Relaxed structures from a DFT study of these cases:
- the reaction O-[C3H9Si]* + Hf(NEtMe)4 → O-Hf(NEtMe)3* + [C3H9Si]NEtMe (Hf(NEtMe)4 = tetrakis(ethylmethylamido)hafnium) at a full inhibitor layer of (dimethylamino)trimethylsilane (bound by SiMe3(NMe2) + H* → SiC3H9* + C2H7N; 2.8 per nm²), less one molecule per cell, on amorphous SiO2 with 4.1 OH per nm²
- tetrakis(ethylmethylamido)hafnium adsorbed on a full inhibitor layer of (dimethylamino)trimethylsilane (bound by SiMe3(NMe2) + H* → SiC3H9* + C2H7N; 2.8 per nm²) on amorphous SiO2 with 4.1 OH per nm²
- tetrakis(ethylmethylamido)hafnium adsorbed on a full inhibitor layer of (dimethylamino)trimethylsilane (bound by SiMe3(NMe2) + H* → SiC3H9* + C2H7N; 2.8 per nm²), less one molecule per cell, on amorphous SiO2 with 4.1 OH per nm²
- the reaction O-[C3H9Si]* + Hf(NEtMe)4 → O-Hf(NEtMe)3* + [C3H9Si]NEtMe (Hf(NEtMe)4 = tetrakis(ethylmethylamido)hafnium) at a full inhibitor layer of (dimethylamino)trimethylsilane (bound by SiMe3(NMe2) + H* → SiC3H9* + C2H7N; 2.8 per nm²) on amorphous SiO2 with 4.1 OH per nm²
- the reaction O-H* + Hf(NEtMe)4 → O-Hf(NEtMe)3* + HNEtMe (Hf(NEtMe)4 = tetrakis(ethylmethylamido)hafnium) at a full inhibitor layer of (dimethylamino)trimethylsilane (bound by SiMe3(NMe2) + H* → SiC3H9* + C2H7N; 2.8 per nm²), less one molecule per cell, on amorphous SiO2 with 4.1 OH per nm²
- the reaction O-H* + Hf(NEtMe)4 → O-Hf(NEtMe)3* + HNEtMe (Hf(NEtMe)4 = tetrakis(ethylmethylamido)hafnium) at a full inhibitor layer of (dimethylamino)trimethylsilane (bound by SiMe3(NMe2) + H* → SiC3H9* + C2H7N; 2.8 per nm²) on amorphous SiO2 with 4.1 OH per nm²

They can include metastable forms and reference structures, such as a clean host or a free molecule. Learned potentials proposed many of the starting structures, and made any amorphous part.

A slab (C21H68HfN4O60Si32), relaxed in r2SCAN+rVV10 with the first 34 atoms held:
186
Lattice="12.0481 0 0 -0.1842 12.0409 0 0 0 32.5" pbc="T T F"
H 6.495 8.504 6
H 1.397 2.37 6.221
H 5.891 4.253 6.189
H 11.44 11.547 6.236
O 0.269 11.591 6.618
O 0.771 2.226 6.933
O 8.161 3.645 7.092
H 10.633 4.226 7.212
Si 6.606 3.958 7.436
Si 6.571 8.685 7.449
Si 0.771 0.764 7.654
O 7.192 10.182 7.744
H 2.94 4.14 7.884
Si 9.444 3.98 8.027
O 5.941 2.668 8.148
O 7.549 7.546 8.092
O 5.076 8.57 8.086
O 2.237 0.405 8.21
O 6.488 5.182 8.481
O 9.145 0.083 8.704
O 11.695 0.874 8.784
O 9.067 5.368 8.81
O 3.884 10.753 8.875
O 9.703 2.679 8.951
Si 7.654 6.183 8.968
Si 7.948 10.878 9.001
Si 3.326 0.06 9.347
Si 10.2 1.178 9.301
Si 4.285 9.267 9.312
O 8.806 9.659 9.647
O 2.968 8.441 9.835
O 6.863 11.426 10.101
O 5.329 9.28 10.562
O 2.308 11.819 10.685
Si 3.004 4.311 9.33
O 2.984 5.904 9.481
O 4.465 1.17 9.665
Si 5.351 2.526 9.654
O 4.375 3.759 9.983
O 1.802 3.603 10.155
O 7.312 6.461 10.519
Si 2.821 7.03 10.601
O 6.546 2.657 10.748
O 10.338 1.105 10.909
Si 9.231 9.5 11.208
O 1.385 6.772 11.329
O 10.707 10.06 11.474
O 11.763 3.272 11.572
O 4.123 7.04 11.591
O 9.057 3.193 11.731
Si 1.332 3.332 11.684
O 9.027 7.986 11.714
Si 7.124 11.482 11.711
Si 10.465 2.381 11.918
Si 7.609 2.485 11.949
Si 7.694 7.09 11.946
Si 4.975 8.4 11.914
Si 2.022 0.318 12.132
O 7.878 0.896 12.074
O 8.234 10.398 12.09
O 2.026 1.951 12.222
O 0.317 11.914 12.36
O 6.418 7.96 12.524
O 1.747 4.582 12.662
O 5.923 11.171 12.75
Si 1.184 6.115 12.823
Si 11.406 10.696 12.789
O 3.999 9.258 12.867
O 8.024 5.969 13.048
O 0.278 9.473 13.308
O 2.77 11.637 13.251
O 10.694 1.895 13.432
O 7.086 2.92 13.421
O 11.798 6.008 13.584
O 1.938 7.261 13.708
O 10.329 11.341 13.839
Si 3.383 10.296 13.945
H 4.301 2.884 14.316
Si 1.143 8.557 14.327
Si 5.957 11.314 14.388
Si 10.202 0.78 14.492
H 4.765 4.563 14.618
Si 8.346 6.144 14.638
O 6.085 0.85 14.692
Si 7.245 1.963 14.735
O 8.655 1.179 14.812
O 9.73 6.967 14.804
H 6.63 7.555 14.77
O 2.307 9.526 14.875
O 4.565 10.721 14.946
C 4.322 3.673 15.073
Si 11.288 6.59 15.058
O 7.181 10.586 15.116
H 3.289 3.909 15.328
O 7.101 6.931 15.333
H 1.362 2.661 15.427
O 8.604 4.762 15.42
O 0.068 7.98 15.374
H 7.862 4.2 15.714
H 1.74 11.939 15.677
O 10.959 0.875 15.888
H 9.405 8.823 15.932
O 6.876 2.86 16.041
H 1.942 5.735 15.956
O 11.5 5.675 16.34
H 2.879 7.204 16.262
C 0.916 2.754 16.423
H 0.153 3.532 16.361
H 10.143 10.36 16.373
Si 5.283 3.133 16.569
H 0.728 10.821 16.595
C 1.225 11.792 16.628
H 4.484 0.76 16.707
C 2.546 6.253 16.701
C 9.374 9.638 16.653
Si 7.692 10.395 16.705
Si 0.19 1.117 16.907
H 3.448 5.656 16.867
H 1.693 3.103 17.105
H 6.391 8.326 17.123
H 9.578 5.481 17.208
H 8.737 0.632 17.301
C 4.549 1.622 17.37
H 1.988 11.745 17.409
H 5.653 5.417 17.517
H 5.454 9.774 17.52
H 6.991 0.527 17.558
H 9.641 9.227 17.63
C 6.447 9.32 17.567
C 7.746 12.018 17.628
H 3.532 1.877 17.684
H 9.947 3.376 17.791
H 0.535 8.898 17.784
C 5.408 4.425 17.897
H 7.56 6.091 17.928
N 1.783 6.429 17.912
H 8.226 3.687 18.011
H 4.277 7.821 18.051
N 9.518 5.375 18.221
H 5.096 1.335 18.272
H 2.911 8.907 18.291
C 9.224 3.939 18.38
H 4.454 4.493 18.424
Hf 11.871 6.067 18.352
H 8.732 7.282 18.47
C 11.579 1.02 18.648
H 6.159 4.136 18.635
C 8.392 6.255 18.619
H 6.706 9.206 18.624
H 11.43 9.93 18.623
H 10.814 0.241 18.708
C 3.477 8.089 18.739
H 7.907 11.787 18.687
C 0.068 9.084 18.751
H 11.14 1.957 18.995
H 2.06 4.039 19.036
C 2.592 6.887 19.04
N 11.45 7.883 19.225
H 0.33 0.749 19.341
H 9.309 3.634 19.42
H 3.242 6.073 19.402
H 0.853 9.407 19.455
H 3.945 8.454 19.657
N 0.206 4.645 19.795
C 1.444 3.897 19.924
H 1.919 7.123 19.873
H 1.252 2.82 20.038
C 7.907 6.063 20.041
H 8.942 8.804 20.045
H 7.568 5.043 20.224
H 7.058 6.725 20.22
H 10.112 10.079 20.402
C 10.921 8.062 20.566
H 10.421 4.92 20.737
C 9.784 9.077 20.685
H 2.042 4.212 20.789
H 8.676 6.303 20.776
C 11.367 4.401 20.92
H 10.574 7.096 20.944
H 11.117 3.326 20.986
H 11.734 8.377 21.246
H 9.426 9.127 21.716
H 0.184 5.898 22.228
C 11.913 4.855 22.274
H 0.719 4.253 22.587
H 11.144 4.761 23.044

A slab (C18H59HfN3O60Si32), relaxed in r2SCAN+rVV10 with the first 34 atoms held:
173
Lattice="12.0481 0 0 -0.1842 12.0409 0 0 0 32.5" pbc="T T F"
H 6.495 8.504 6
H 1.397 2.37 6.221
H 5.891 4.253 6.189
H 11.44 11.547 6.236
O 0.269 11.591 6.618
O 0.771 2.226 6.933
O 8.161 3.645 7.092
H 10.633 4.226 7.212
Si 6.606 3.958 7.436
Si 6.571 8.685 7.449
Si 0.771 0.764 7.654
O 7.192 10.182 7.744
H 2.94 4.14 7.884
Si 9.444 3.98 8.027
O 5.941 2.668 8.148
O 7.549 7.546 8.092
O 5.076 8.57 8.086
O 2.237 0.405 8.21
O 6.488 5.182 8.481
O 9.145 0.083 8.704
O 11.695 0.874 8.784
O 9.067 5.368 8.81
O 3.884 10.753 8.875
O 9.703 2.679 8.951
Si 7.654 6.183 8.968
Si 7.948 10.878 9.001
Si 3.326 0.06 9.347
Si 10.2 1.178 9.301
Si 4.285 9.267 9.312
O 8.806 9.659 9.647
O 2.968 8.441 9.835
O 6.863 11.426 10.101
O 5.329 9.28 10.562
O 2.308 11.819 10.685
Si 3.007 4.305 9.332
O 2.988 5.899 9.484
O 4.468 1.168 9.664
Si 5.358 2.522 9.661
O 4.378 3.754 9.984
O 1.801 3.597 10.155
O 7.293 6.458 10.514
Si 2.833 7.029 10.598
O 6.54 2.646 10.775
O 10.343 1.101 10.906
Si 9.209 9.484 11.211
O 1.401 6.786 11.334
O 10.691 10.026 11.472
O 11.754 3.271 11.575
O 4.128 7.042 11.593
O 9.058 3.185 11.748
Si 1.321 3.324 11.68
O 9.014 7.967 11.707
Si 7.117 11.485 11.715
Si 10.464 2.367 11.925
Si 7.682 7.073 11.944
Si 4.979 8.401 11.916
Si 7.615 2.469 11.973
Si 2.004 0.309 12.125
O 7.913 0.884 12.067
O 8.199 10.371 12.093
O 2.001 1.939 12.221
O 0.306 11.878 12.34
O 6.416 7.956 12.528
O 1.743 4.574 12.657
Si 1.193 6.108 12.811
Si 11.413 10.651 12.776
O 5.901 11.247 12.76
O 4.013 9.265 12.875
O 7.998 5.939 13.034
O 2.744 11.627 13.245
O 0.297 9.424 13.278
O 10.707 1.853 13.427
O 7.114 2.874 13.462
O 11.778 6.044 13.511
O 1.954 7.211 13.748
O 10.341 11.283 13.833
Si 3.372 10.3 13.942
Si 1.155 8.529 14.321
Si 5.928 11.348 14.403
Si 10.248 0.725 14.49
Si 8.363 6.134 14.616
H 4.371 3.146 14.694
O 9.711 7.033 14.697
O 6.113 0.865 14.807
O 8.703 1.111 14.836
Si 7.313 1.94 14.791
H 4.963 4.807 14.835
H 6.628 7.511 14.757
O 2.308 9.506 14.868
O 4.525 10.772 14.948
Si 11.243 6.618 14.97
O 7.122 10.538 15.088
O 7.109 6.897 15.323
C 4.539 3.969 15.395
O 8.734 4.781 15.38
O 0.07 7.965 15.371
H 9.391 9.125 15.518
H 8.07 4.163 15.734
H 1.91 12.02 15.696
O 11.076 0.802 15.846
H 3.563 4.277 15.775
H 1.544 2.708 15.888
O 7.088 2.869 16.102
O 11.45 5.654 16.223
H 2.393 6.304 16.221
C 9.257 9.484 16.535
H 0.099 3.413 16.602
H 1.084 10.775 16.642
C 1.42 11.813 16.648
H 10.04 10.224 16.722
Si 7.578 10.25 16.677
C 0.897 2.69 16.772
Si 5.648 3.435 16.788
Si 0.227 0.967 16.967
H 3.05 7.745 16.999
H 6.173 8.215 17.046
H 4.629 1.204 17.148
C 2.813 6.684 17.154
H 9.416 8.638 17.206
H 8.646 0.465 17.309
H 6.479 5.706 17.334
H 3.762 6.161 17.325
H 5.279 9.714 17.351
H 2.18 11.906 17.429
C 6.246 9.215 17.472
H 1.492 3.021 17.627
H 6.914 0.343 17.651
C 7.674 11.837 17.657
C 4.834 2.079 17.768
C 6.181 4.823 17.903
H 3.877 2.448 18.149
H 10.356 2.981 18.124
Hf -0.08 6.009 18.124
H 9.679 4.584 18.183
N 1.883 6.472 18.247
H 0.024 9.037 18.192
H 7.027 4.511 18.519
H 6.435 9.111 18.543
H 10.949 11.514 18.49
C 11.526 0.486 18.604
H 5.433 1.768 18.627
H 5.375 5.116 18.581
H 7.893 11.578 18.699
C 10.201 3.834 18.8
H 10.707 1.115 18.947
H 10.571 9.556 18.945
H 8.247 7.188 19.013
H 3.927 8.264 19.107
C 11.424 8.878 19.058
N 11.48 4.404 19.226
N 11.007 7.493 19.151
H 0.236 0.449 19.39
H 8.367 2.963 19.519
H 2.315 8.9 19.456
C 2.445 6.739 19.564
H 8.588 8.806 19.632
C 3.042 8.133 19.73
H 3.22 5.989 19.799
H 0.399 2.627 19.864
C 9.277 3.402 19.932
C 8.624 7.742 19.876
H -0.075 9.196 19.959
C 0.193 3.652 20.195
C 10.04 7.294 20.224
H 1.65 6.6 20.311
H 1.157 4.141 20.358
H 10.027 6.234 20.487
H 9.748 2.64 20.556
H 9.001 4.241 20.574
H 7.946 7.573 20.717
H 3.34 8.295 20.768
H 10.38 7.835 21.123
H 11.74 3.59 21.17

A slab (C21H68HfN4O60Si32), relaxed in r2SCAN+rVV10 with the first 34 atoms held:
186
Lattice="12.0481 0 0 -0.1842 12.0409 0 0 0 32.5" pbc="T T F"
H 6.495 8.504 6
H 1.397 2.37 6.221
H 5.891 4.253 6.189
H 11.44 11.547 6.236
O 0.269 11.591 6.618
O 0.771 2.226 6.933
O 8.161 3.645 7.092
H 10.633 4.226 7.212
Si 6.606 3.958 7.436
Si 6.571 8.685 7.449
Si 0.771 0.764 7.654
O 7.192 10.182 7.744
H 2.94 4.14 7.884
Si 9.444 3.98 8.027
O 5.941 2.668 8.148
O 7.549 7.546 8.092
O 5.076 8.57 8.086
O 2.237 0.405 8.21
O 6.488 5.182 8.481
O 9.145 0.083 8.704
O 11.695 0.874 8.784
O 9.067 5.368 8.81
O 3.884 10.753 8.875
O 9.703 2.679 8.951
Si 7.654 6.183 8.968
Si 7.948 10.878 9.001
Si 3.326 0.06 9.347
Si 10.2 1.178 9.301
Si 4.285 9.267 9.312
O 8.806 9.659 9.647
O 2.968 8.441 9.835
O 6.863 11.426 10.101
O 5.329 9.28 10.562
O 2.308 11.819 10.685
Si 3.038 4.294 9.323
O 3.092 5.893 9.412
O 4.476 1.157 9.66
Si 5.372 2.505 9.664
O 4.391 3.731 10.001
O 1.816 3.616 10.151
O 7.31 6.459 10.517
Si 2.874 7.004 10.531
O 6.561 2.616 10.77
O 10.325 1.075 10.907
O 1.399 6.723 11.151
Si 9.174 9.485 11.23
O 11.745 3.231 11.535
O 4.132 7.021 11.565
O 10.635 10.061 11.554
Si 1.315 3.307 11.662
O 9.013 7.962 11.733
Si 7.079 11.488 11.721
O 9.05 3.154 11.842
Si 10.475 2.32 11.93
Si 4.981 8.382 11.912
Si 7.573 2.433 12.021
Si 7.67 7.078 11.959
Si 1.999 0.278 12.134
O 7.928 0.865 12.084
O 8.121 10.337 12.098
O 1.986 1.922 12.218
O 0.298 11.855 12.366
O 6.413 7.952 12.516
O 1.683 4.585 12.63
Si 1.133 6.133 12.637
O 5.83 11.343 12.742
O 4.019 9.223 12.887
Si 11.34 10.701 12.861
O 7.95 5.922 13.031
O 11.668 6.153 13.212
O 2.751 11.556 13.213
O 10.73 1.875 13.45
O 7.001 2.879 13.468
H 9.338 3.831 13.499
O 0.141 9.464 13.476
O 1.882 7.254 13.558
O 10.284 11.394 13.895
H 4.036 5.736 14.009
Si 3.374 10.25 13.953
H 5.581 4.929 14.23
Si 1.104 8.478 14.327
O 9.387 4.201 14.393
Si 5.907 11.411 14.393
Si 8.599 5.625 14.484
Si 10.15 0.831 14.554
C 4.842 5.554 14.727
O 8.617 1.25 14.84
H 2.714 3.226 14.776
Si 11.29 6.428 14.801
O 9.711 6.756 14.829
O 6.068 0.899 14.89
H 1.577 1.1 14.931
Si 7.2 2.07 14.913
O 2.294 9.432 14.866
O 7.18 10.613 14.933
O 4.532 10.75 14.947
H 5.294 6.518 14.959
H 9.598 8.994 15.116
H 4.223 2.44 15.234
H 0.995 11.44 15.197
O 0.111 7.7 15.353
H 11.101 4.385 15.503
C 3.411 3.066 15.605
H 1.979 5.894 15.562
C 1.499 0.318 15.688
O 11.672 5.141 15.707
O 7.551 5.566 15.695
H 7.21 4.643 15.831
O 10.89 0.97 15.968
H 2.499 0.145 16.086
C 9.506 9.434 16.104
O 6.907 3.019 16.163
Si 3.981 4.741 16.156
H 10.25 10.224 16.193
H 6.585 7.978 16.325
H 2.873 2.511 16.371
Si 7.806 10.104 16.39
C 2.516 5.836 16.504
H 2.805 6.858 16.763
H 9.749 8.658 16.834
Si 0.19 0.773 16.909
H 10.087 3.161 16.92
C 6.632 8.814 17.026
H 0.653 3.214 17.107
H 9.007 4.542 17.144
H 5.623 9.218 17.139
H 8.918 0.177 17.25
H 1.803 5.472 17.241
H 4.517 1.28 17.294
H 6.355 6.076 17.414
C 7.966 11.516 17.576
H 7.238 0.048 17.735
C 9.556 3.763 17.671
N 4.879 4.609 17.745
H -0.042 10.466 17.734
H 5.012 11.763 17.71
C 0.602 2.36 17.786
H 4.791 6.761 17.831
C 5.479 5.938 18.042
H 6.957 8.42 17.993
C 4.776 0.644 18.148
H 1.583 2.231 18.249
H 3.007 3.736 18.223
C 11.769 11.448 18.15
H 2.592 11.884 18.239
Hf 6.64 3.06 18.345
H 10.313 4.276 18.28
N 8.664 2.952 18.465
H 8.277 11.119 18.548
H 10.733 11.421 18.492
H 11.949 2.603 18.582
H 10.119 1.502 18.79
C 3.832 4.2 18.766
C 3.516 0.265 18.918
N 5.781 1.326 18.955
H 0.354 11.599 19.028
H 5.777 6 19.083
H 2.812 6.099 19.101
H 3.078 1.132 19.421
C 9.365 2.056 19.365
H 4.247 3.411 19.397
H 8.07 5.329 19.638
H 8.673 1.291 19.723
C 3.273 5.29 19.663
H 3.539 11.55 19.676
H 6.275 11.592 19.887
C 6.141 0.574 20.141
H 10.663 3.553 20.29
N 6.621 3.931 20.258
H 2.505 4.843 20.299
H 4.033 5.712 20.318
C 7.497 5.056 20.528
C 10.035 2.707 20.575
H 6.958 1.065 20.667
H 5.309 0.494 20.85
H 6.929 5.95 20.843
H 10.669 1.98 21.09
H 5.083 2.845 21.146
H 9.287 3.066 21.28
H 8.23 4.86 21.32
C 5.787 3.638 21.412
H 5.177 4.516 21.69
H 7.191 2.339 22.45
C 6.552 3.199 22.662
H 7.182 3.997 23.055
H 5.85 2.918 23.45

A slab (C15H51HfN3O60Si31), relaxed in r2SCAN+rVV10 with the first 34 atoms held:
161
Lattice="12.0481 0 0 -0.1842 12.0409 0 0 0 32.5" pbc="T T F"
H 6.495 8.504 6
H 1.397 2.37 6.221
H 5.891 4.253 6.189
H 11.44 11.547 6.236
O 0.269 11.591 6.618
O 0.771 2.226 6.933
O 8.161 3.645 7.092
H 10.633 4.226 7.212
Si 6.606 3.958 7.436
Si 6.571 8.685 7.449
Si 0.771 0.764 7.654
O 7.192 10.182 7.744
H 2.94 4.14 7.884
Si 9.444 3.98 8.027
O 5.941 2.668 8.148
O 7.549 7.546 8.092
O 5.076 8.57 8.086
O 2.237 0.405 8.21
O 6.488 5.182 8.481
O 9.145 0.083 8.704
O 11.695 0.874 8.784
O 9.067 5.368 8.81
O 3.884 10.753 8.875
O 9.703 2.679 8.951
Si 7.654 6.183 8.968
Si 7.948 10.878 9.001
Si 3.326 0.06 9.347
Si 10.2 1.178 9.301
Si 4.285 9.267 9.312
O 8.806 9.659 9.647
O 2.968 8.441 9.835
O 6.863 11.426 10.101
O 5.329 9.28 10.562
O 2.308 11.819 10.685
Si 3.02 4.297 9.329
O 3.044 5.893 9.451
O 4.475 1.161 9.664
Si 5.366 2.513 9.662
O 4.38 3.736 9.997
O 1.803 3.609 10.154
O 7.302 6.469 10.511
Si 2.866 7.018 10.564
O 6.557 2.644 10.767
O 10.33 1.073 10.905
O 1.413 6.776 11.244
Si 9.196 9.483 11.22
O 10.67 10.038 11.507
O 11.741 3.233 11.557
O 4.139 7.03 11.582
Si 1.308 3.311 11.67
O 9.019 7.965 11.721
Si 7.096 11.478 11.719
O 9.063 3.157 11.843
Si 10.474 2.312 11.937
Si 4.987 8.394 11.92
Si 7.588 2.441 11.999
Si 7.68 7.079 11.954
Si 2.001 0.287 12.132
O 7.92 0.87 12.052
O 8.167 10.355 12.097
O 1.988 1.927 12.219
O 0.307 11.846 12.361
O 6.418 7.952 12.523
O 1.683 4.582 12.642
Si 1.15 6.132 12.711
Si 11.389 10.645 12.822
O 5.871 11.289 12.762
O 4.01 9.23 12.894
O 7.994 5.915 13.001
O 2.747 11.581 13.226
O 11.681 6.174 13.275
O 10.732 1.824 13.443
O 0.22 9.4 13.371
O 7.042 2.85 13.466
H 9.355 3.871 13.658
O 1.921 7.197 13.687
O 10.341 11.29 13.89
Si 3.363 10.267 13.956
H 3.671 3.14 14.159
H 5.385 4.871 14.337
H 3.807 5.651 14.278
Si 1.123 8.479 14.347
Si 5.909 11.372 14.413
Si 10.202 0.731 14.526
O 9.355 4.283 14.531
Si 8.54 5.712 14.521
O 8.648 1.089 14.776
Si 11.268 6.495 14.849
O 9.692 6.837 14.846
O 6.088 0.874 14.867
Si 7.283 1.97 14.85
C 4.447 5 14.882
O 2.278 9.475 14.884
O 7.12 10.532 15.038
O 4.513 10.758 14.957
H 1.678 1.644 15.103
C 3.767 3.665 15.11
O 0.087 7.783 15.383
H 1.448 11.943 15.375
H 2.763 3.787 15.522
O 7.381 5.775 15.588
H 11.117 4.485 15.658
H 4.335 3.017 15.784
O 11.685 5.255 15.805
C 1.68 0.871 15.876
O 10.941 0.881 15.928
H 5.208 6.587 15.877
H 9.547 8.958 15.932
O 7.149 2.884 16.143
N 4.779 5.708 16.156
H 2.806 6.489 16.322
H 2.635 0.918 16.399
H 6.714 7.81 16.368
H 9.895 10.583 16.534
Si 7.48 10.108 16.613
C 9.281 9.696 16.69
C 3.576 6.023 16.946
H 5.364 8.869 16.874
Si 0.179 0.997 16.962
C 6.421 8.632 17.025
Hf 6.617 4.541 17.062
H 0.361 3.464 17.318
H 8.806 6.77 17.27
H 3.177 5.112 17.386
H 7.804 0.39 17.515
H 0.033 10.648 17.641
H 5.282 1.818 17.731
H 9.54 9.282 17.668
H 5.995 11.764 17.708
H 3.847 6.705 17.751
C 7.06 11.522 17.75
C -0.005 2.604 17.882
H 2.893 2.643 18.004
H 10.986 2.778 18.103
H 6.563 8.302 18.058
H 10.01 5.879 18.214
C 8.978 6.263 18.215
C -0.065 11.609 18.152
N 8.013 5.19 18.408
N 5.358 3.744 18.499
C 4.949 2.355 18.624
H 11.047 11.595 18.715
H 3.205 1.083 18.781
C 3.448 2.149 18.804
H 0.532 2.579 18.832
H 7.292 11.247 18.784
H 0.754 11.69 18.871
H 8.913 7.02 19.008
H 5.47 1.886 19.478
H 9.32 3.976 19.52
C 8.316 4.422 19.615
C 4.948 4.546 19.633
H 5.394 5.544 19.573
H 7.606 3.593 19.682
H 3.86 4.679 19.706
H 3.094 2.546 19.757
H 5.286 4.101 20.583
C 8.271 5.226 20.915
H 7.325 5.763 21.008
H 9.083 5.951 20.975
H 8.367 4.554 21.771

A molecule (C6H17NSi), relaxed in r2SCAN+rVV10:
25
C6H17NSi
Si -0.556 0.187 -0.783
C -0.991 -1.611 -1.101
H -1.702 -1.981 -0.358
H -1.449 -1.744 -2.085
H -0.107 -2.251 -1.056
C -2.113 1.198 -1.011
H -1.92 2.26 -0.849
H -2.909 0.897 -0.326
H -2.502 1.076 -2.025
C 0.74 0.734 -2.012
H 0.345 0.638 -3.026
H 1.646 0.127 -1.958
H 1.024 1.778 -1.867
C 2.147 -0.868 1.32
C 1.483 0.493 1.118
N 0.062 0.442 0.814
C -0.766 0.098 1.954
H 3.204 -0.749 1.569
H 1.677 -1.427 2.13
H 2.078 -1.47 0.411
H 1.993 1.026 0.312
H 1.619 1.1 2.023
H -1.823 0.174 1.691
H -0.597 -0.921 2.331
H -0.585 0.792 2.783
